Relaxed structures: F-43m CuCl(110) on P42/mnm MgF2(110)

3 cells of CuCl(110) on 3 of MgF2(110), with [1-1-2] along [1-10]; the film is strained by −0.6% and −1.6% in the plane and +1.4% along its normal. The learned potential PET-MAD placed the film on the substrate, for up to three pairs of terminations. DFT then relaxed up to 6 Å on each side of the interface, with the rest of the substrate held and the rest of the film rigid, and the same atoms of each slab alone.

The strained slab of F-43m CuCl(110) alone (36 Cl and 36 Cu atoms), relaxed in r2SCAN+rVV10:
72
Lattice="0 6.4861 0 -9.08 0 0 0 0 34.56" pbc="T T F"
Cl -3.857 0.025 6.574
Cl -6.884 2.189 6.574
Cl -0.831 4.35 6.573
Cu -5.83 0.473 7.668
Cu -8.857 2.636 7.667
Cu -2.804 4.796 7.668
Cu -3.404 0.665 8.645
Cu -6.433 2.826 8.646
Cu -0.379 4.99 8.645
Cl -0.899 0.983 8.736
Cl -3.926 3.144 8.738
Cl -6.953 5.307 8.737
Cu -6.013 0.207 10.233
Cu -9.04 2.369 10.232
Cu -2.987 4.53 10.233
Cl -3.749 0.167 10.796
Cl -6.776 2.329 10.797
Cl -0.723 4.491 10.796
Cu -2.902 1.402 12.505
Cl -0.596 1.427 12.504
Cu -5.929 3.564 12.505
Cl -3.623 3.589 12.504
Cu -8.955 5.726 12.505
Cl -6.649 5.751 12.504
Cu -5.929 0.321 14.415
Cl -3.623 0.346 14.414
Cu -8.955 2.483 14.415
Cl -6.649 2.508 14.414
Cu -2.902 4.645 14.415
Cl -0.596 4.67 14.414
Cu -2.902 1.402 16.325
Cl -0.596 1.427 16.325
Cu -5.929 3.564 16.325
Cl -3.623 3.589 16.325
Cu -8.955 5.726 16.325
Cl -6.649 5.751 16.325
Cu -5.929 0.321 18.236
Cl -3.623 0.346 18.235
Cu -8.955 2.483 18.236
Cl -6.649 2.508 18.235
Cu -2.902 4.645 18.236
Cl -0.596 4.67 18.235
Cu -2.902 1.402 20.146
Cl -0.596 1.427 20.145
Cu -5.929 3.564 20.146
Cl -3.623 3.589 20.145
Cu -8.955 5.726 20.146
Cl -6.649 5.751 20.145
Cu -5.929 0.321 22.056
Cl -3.623 0.346 22.055
Cu -8.955 2.483 22.056
Cl -6.649 2.508 22.055
Cu -2.902 4.645 22.056
Cl -0.596 4.67 22.055
Cl -0.721 1.247 23.768
Cl -3.747 3.409 23.768
Cl -6.774 5.571 23.768
Cu -2.965 1.314 24.339
Cu -5.991 3.476 24.339
Cu -9.018 5.638 24.339
Cl -6.935 2.082 25.806
Cl -0.882 4.244 25.806
Cl -3.908 6.406 25.806
Cu -0.343 1.795 25.916
Cu -3.369 3.957 25.916
Cu -6.396 6.119 25.916
Cu -2.781 1.574 26.892
Cu -5.808 3.736 26.892
Cu -8.834 5.898 26.892
Cl -0.816 1.119 27.978
Cl -3.842 3.281 27.978
Cl -6.869 5.443 27.978
